Relaxed surfaces of Dy5Rh6Sn18 (F-43m)

Miller indices refer to the conventional cell with roughly a = 14.0 Å. A slab's termination, or an adsorbate's site, needn't be the most stable one. Unless it was free, the lattice is the bulk crystal's, which may come from another functional.

A (100) slab (10 Dy, 12 Rh and 36 Sn atoms), relaxed in RPBE with the first 38 atoms held:
58
Lattice="9.9924 0 0 0 9.9924 0 0 0 29.5977" pbc="T T F"
Sn 0 3.494 11.116
Sn 0 6.499 11.116
Dy 0 0 11.266
Rh 2.543 2.543 11.266
Rh 7.45 2.543 11.266
Rh 2.543 7.45 11.266
Rh 7.45 7.45 11.266
Sn 3.494 0 11.416
Sn 6.499 0 11.416
Sn 4.996 3.274 12.484
Sn 4.996 6.718 12.484
Dy 2.389 4.996 13.11
Dy 7.603 4.996 13.11
Sn 1.853 1.64 13.736
Sn 8.139 1.64 13.736
Sn 1.853 8.352 13.736
Sn 8.139 8.352 13.736
Rh 4.996 4.996 14.736
Sn 4.996 0 14.799
Sn 0 4.996 14.799
Rh 0 0 14.862
Sn 3.356 3.143 15.861
Sn 6.637 3.143 15.861
Sn 3.356 6.849 15.861
Sn 6.637 6.849 15.861
Dy 0 2.607 16.488
Dy 0 7.385 16.488
Sn 1.722 0 17.114
Sn 8.27 0 17.114
Sn 4.996 1.503 18.181
Sn 4.996 8.49 18.181
Rh 2.453 2.453 18.332
Rh 7.539 2.453 18.332
Dy 4.996 4.996 18.332
Rh 2.453 7.539 18.332
Rh 7.539 7.539 18.332
Sn 1.503 4.996 18.482
Sn 8.49 4.996 18.482
Sn 0 4.996 8.17
Rh 0 0 8.514
Sn 1.68 2.043 8.682
Sn 8.312 2.043 8.682
Sn 1.68 7.949 8.682
Sn 8.312 7.949 8.682
Dy 4.996 2.333 9.494
Dy 4.996 7.66 9.494
Sn 3.223 4.996 9.946
Sn 6.77 4.996 9.946
Sn 0 1.813 19.571
Sn 0 8.179 19.571
Dy 2.447 0 20.231
Dy 7.545 0 20.231
Sn 3.396 2.915 20.908
Sn 6.596 2.915 20.908
Sn 3.396 7.077 20.908
Sn 6.596 7.077 20.908
Rh 4.996 4.996 21.053
Sn 4.996 0 22.031

A (100) slab with H added as an adsorbate (10 Dy, 1 H, 12 Rh and 36 Sn atoms), relaxed in RPBE with the first 48 atoms held:
59
Lattice="9.9924 0 0 0 9.9924 0 0 0 29.5977" pbc="T T F"
Sn 4.996 0 6.317
Rh 4.996 4.996 7.295
Sn 3.396 2.915 7.44
Sn 6.596 2.915 7.44
Sn 3.396 7.077 7.44
Sn 6.596 7.077 7.44
Dy 2.447 0 8.116
Dy 7.545 0 8.116
Sn 0 1.813 8.777
Sn 0 8.179 8.777
Sn 1.503 4.996 9.866
Sn 8.49 4.996 9.866
Rh 2.453 2.453 10.016
Rh 7.539 2.453 10.016
Dy 4.996 4.996 10.016
Rh 2.453 7.539 10.016
Rh 7.539 7.539 10.016
Sn 4.996 1.503 10.166
Sn 4.996 8.49 10.166
Sn 1.722 0 11.234
Sn 8.27 0 11.234
Dy 0 2.607 11.86
Dy 0 7.385 11.86
Sn 3.356 3.143 12.486
Sn 6.637 3.143 12.486
Sn 3.356 6.849 12.486
Sn 6.637 6.849 12.486
Rh 0 0 13.486
Sn 4.996 0 13.549
Sn 0 4.996 13.549
Rh 4.996 4.996 13.612
Sn 1.853 1.64 14.611
Sn 8.139 1.64 14.611
Sn 1.853 8.352 14.611
Sn 8.139 8.352 14.611
Dy 2.389 4.996 15.238
Dy 7.603 4.996 15.238
Sn 4.996 3.274 15.864
Sn 4.996 6.718 15.864
Sn 3.494 0 16.931
Sn 6.499 0 16.931
Dy 0 0 17.082
Rh 2.543 2.543 17.082
Rh 7.45 2.543 17.082
Rh 2.543 7.45 17.082
Rh 7.45 7.45 17.082
Sn 0 3.494 17.232
Sn 0 6.499 17.232
Sn 3.306 4.996 18.385
Sn 6.686 4.996 18.385
Dy 4.996 2.098 18.901
Dy 4.996 7.895 18.901
H 4.996 0 19.691
Sn 1.642 2.084 19.661
Sn 8.35 2.084 19.661
Sn 1.642 7.908 19.661
Sn 8.35 7.908 19.661
Rh 0 0 19.822
Sn 0 4.996 20.175

A (100) slab with H added as an adsorbate (10 Dy, 1 H, 12 Rh and 36 Sn atoms), relaxed in RPBE with the first 48 atoms held:
59
Lattice="9.9924 0 0 0 9.9924 0 0 0 29.5977" pbc="T T F"
Sn 0 4.996 6.92
Rh 0 0 7.264
Sn 1.68 2.043 7.432
Sn 8.312 2.043 7.432
Sn 1.68 7.949 7.432
Sn 8.312 7.949 7.432
Dy 4.996 2.333 8.244
Dy 4.996 7.66 8.244
Sn 3.223 4.996 8.696
Sn 6.77 4.996 8.696
Sn 0 3.494 9.866
Sn 0 6.499 9.866
Dy 0 0 10.016
Rh 2.543 2.543 10.016
Rh 7.45 2.543 10.016
Rh 2.543 7.45 10.016
Rh 7.45 7.45 10.016
Sn 3.494 0 10.166
Sn 6.499 0 10.166
Sn 4.996 3.274 11.234
Sn 4.996 6.718 11.234
Dy 2.389 4.996 11.86
Dy 7.603 4.996 11.86
Sn 1.853 1.64 12.486
Sn 8.139 1.64 12.486
Sn 1.853 8.352 12.486
Sn 8.139 8.352 12.486
Sn 4.996 0 13.549
Sn 0 4.996 13.549
Rh 4.996 4.996 13.486
Rh 0 0 13.612
Sn 3.356 3.143 14.611
Sn 6.637 3.143 14.611
Sn 3.356 6.849 14.611
Sn 6.637 6.849 14.611
Dy 0 2.607 15.238
Dy 0 7.385 15.238
Sn 1.722 0 15.864
Sn 8.27 0 15.864
Sn 4.996 1.503 16.931
Sn 4.996 8.49 16.931
Rh 2.453 2.453 17.082
Rh 7.539 2.453 17.082
Dy 4.996 4.996 17.082
Rh 2.453 7.539 17.082
Rh 7.539 7.539 17.082
Sn 1.503 4.996 17.232
Sn 8.49 4.996 17.232
Sn 9.958 1.81 18.308
Sn 9.958 8.183 18.308
Dy 2.355 0 18.997
Dy 7.459 0 19.001
Sn 3.555 2.715 19.635
Sn 3.555 7.279 19.636
Sn 6.672 3.006 19.692
Sn 6.672 6.987 19.692
Rh 4.84 4.997 19.852
H 3.237 4.998 20.15
Sn 4.931 0.002 20.907

A (100) slab (10 Dy, 12 Rh and 36 Sn atoms), relaxed in RPBE with the first 48 atoms held:
58
Lattice="9.9924 0 0 0 9.9924 0 0 0 29.5977" pbc="T T F"
Sn 4.996 0 6.317
Rh 4.996 4.996 7.295
Sn 3.396 2.915 7.44
Sn 6.596 2.915 7.44
Sn 3.396 7.077 7.44
Sn 6.596 7.077 7.44
Dy 2.447 0 8.116
Dy 7.545 0 8.116
Sn 0 1.813 8.777
Sn 0 8.179 8.777
Sn 1.503 4.996 9.866
Sn 8.49 4.996 9.866
Rh 2.453 2.453 10.016
Rh 7.539 2.453 10.016
Dy 4.996 4.996 10.016
Rh 2.453 7.539 10.016
Rh 7.539 7.539 10.016
Sn 4.996 1.503 10.166
Sn 4.996 8.49 10.166
Sn 1.722 0 11.234
Sn 8.27 0 11.234
Dy 0 2.607 11.86
Dy 0 7.385 11.86
Sn 3.356 3.143 12.486
Sn 6.637 3.143 12.486
Sn 3.356 6.849 12.486
Sn 6.637 6.849 12.486
Rh 0 0 13.486
Sn 4.996 0 13.549
Sn 0 4.996 13.549
Rh 4.996 4.996 13.612
Sn 1.853 1.64 14.611
Sn 8.139 1.64 14.611
Sn 1.853 8.352 14.611
Sn 8.139 8.352 14.611
Dy 2.389 4.996 15.238
Dy 7.603 4.996 15.238
Sn 4.996 3.274 15.864
Sn 4.996 6.718 15.864
Sn 3.494 0 16.931
Sn 6.499 0 16.931
Dy 0 0 17.082
Rh 2.543 2.543 17.082
Rh 7.45 2.543 17.082
Rh 2.543 7.45 17.082
Rh 7.45 7.45 17.082
Sn 0 3.494 17.232
Sn 0 6.499 17.232
Sn 3.233 4.996 18.392
Sn 6.759 4.996 18.392
Dy 4.996 2.331 18.854
Dy 4.996 7.661 18.854
Sn 1.67 2.056 19.669
Sn 8.323 2.056 19.669
Sn 1.67 7.936 19.669
Sn 8.323 7.936 19.669
Rh 0 0 19.821
Sn 0 4.996 20.196

A (100) slab with CH3 added as an adsorbate (1 C, 10 Dy, 3 H, 12 Rh and 36 Sn atoms), relaxed in RPBE with the first 48 atoms held:
62
Lattice="9.9924 0 0 0 9.9924 0 0 0 29.5977" pbc="T T F"
Sn 4.996 0 6.317
Rh 4.996 4.996 7.295
Sn 3.396 2.915 7.44
Sn 6.596 2.915 7.44
Sn 3.396 7.077 7.44
Sn 6.596 7.077 7.44
Dy 2.447 0 8.116
Dy 7.545 0 8.116
Sn 0 1.813 8.777
Sn 0 8.179 8.777
Sn 1.503 4.996 9.866
Sn 8.49 4.996 9.866
Rh 2.453 2.453 10.016
Rh 7.539 2.453 10.016
Dy 4.996 4.996 10.016
Rh 2.453 7.539 10.016
Rh 7.539 7.539 10.016
Sn 4.996 1.503 10.166
Sn 4.996 8.49 10.166
Sn 1.722 0 11.234
Sn 8.27 0 11.234
Dy 0 2.607 11.86
Dy 0 7.385 11.86
Sn 3.356 3.143 12.486
Sn 6.637 3.143 12.486
Sn 3.356 6.849 12.486
Sn 6.637 6.849 12.486
Rh 0 0 13.486
Sn 4.996 0 13.549
Sn 0 4.996 13.549
Rh 4.996 4.996 13.612
Sn 1.853 1.64 14.611
Sn 8.139 1.64 14.611
Sn 1.853 8.352 14.611
Sn 8.139 8.352 14.611
Dy 2.389 4.996 15.238
Dy 7.603 4.996 15.238
Sn 4.996 3.274 15.864
Sn 4.996 6.718 15.864
Sn 3.494 0 16.931
Sn 6.499 0 16.931
Dy 0 0 17.082
Rh 2.543 2.543 17.082
Rh 7.45 2.543 17.082
Rh 2.543 7.45 17.082
Rh 7.45 7.45 17.082
Sn 0 3.494 17.232
Sn 0 6.499 17.232
Sn 3.324 4.992 18.372
Sn 6.672 4.992 18.373
Dy 4.996 2.026 18.923
Dy 4.996 7.937 18.933
Sn 8.376 2.145 19.671
Sn 1.613 2.156 19.673
Sn 1.629 7.91 19.662
Sn 8.358 7.921 19.66
Rh 0.004 0.021 19.79
Sn 9.989 5.008 20.178
C 4.992 0.002 20.499
H 4.089 0.59 20.792
H 5.896 0.585 20.799
H 4.986 9.195 21.27
